FrAgCu2Te2 (C2/m)

FrAgCu2Te2 was built from FrAgCu2Se2 (C2/m; itself a constructed crystal) by replacing Se by Te.

How was it computed?
Structure relaxed by r2SCAN in our DFT code. Also run on that structure: the hybrid HSE06 (VASP). Relaxed separately: PBEsol (our DFT code).

Computing times, on virtual CPUs of a shared AMD EPYC server
Method | k-points | One run
r2SCAN (our DFT code) | 5×5×3 | 54 s on 1 CPU
PBEsol (our DFT code) | 5×5×3 | 49 s on 1 CPU
r2SCAN+D3(BJ)-ATM (our DFT code) | 5×5×3 | 77 s on 1 CPU
TASK (VASP) | 5×5×3 | not given
PBE0 (VASP) | 3×3×2 | not given
HSE06 (VASP) | 3×3×2 | not given
One run is the wall time to compute the 6-atom cell from scratch, at fixed geometry with those k-points, plus any analysis of its bands, orbitals and charges, which differs between methods.

Spin-orbit coupling is left out of the properties listed below, though the crystal holds Te.

Where are the atoms?
The crystal is monoclinic (C2/m). Its primitive cell in fractional coordinates:
a, b, c = 5.692, 5.692, 8.312 Å; α, β, γ = 90.56°, 90.56°, 55.86°
Cu 0 0.5 0.5
Cu 0.5 0 0.5
Te 0.3171 0.3171 0.7362
Te 0.6829 0.6829 0.2638
Ag 0.5 0.5 0.5
Fr 0 0 0

Fr has 6 Te at 3.89 to 3.90 Å.

What does the calculation predict?
Property | Method and value
Band gap (eV) | r2SCAN gives 1.60, HSE06 gives 2.36, PBEsol gives 1.25
Formation energy (eV/atom) | r2SCAN gives −0.344, PBEsol gives −0.191
Volume per atom (Å³) | r2SCAN gives 37.15, PBEsol gives 35.28
Mean static permittivity | r2SCAN gives 7.1
Bulk modulus (GPa) | PBEsol gives 16
Harmonic-mean electron mass (m_e) | r2SCAN gives 0.381, PBEsol gives 0.323

In r2SCAN the gap is direct; the valence edge is mainly Te p and Cu d; the conduction edge is mainly Cu p and Ag p. PBE0 typically makes a semiconductor's gap 0.5 eV too wide. The hybrid PBE0 in the program VASP disagrees on the band gap, giving 3.04 eV. The machine-learned potential PET-MAD-S 1.6+D3(BJ) has no result, as it relaxes the crystal to another structure.

What is known of its stability?
At 0 K, r2SCAN finds no imaginary vibration at the zone centre.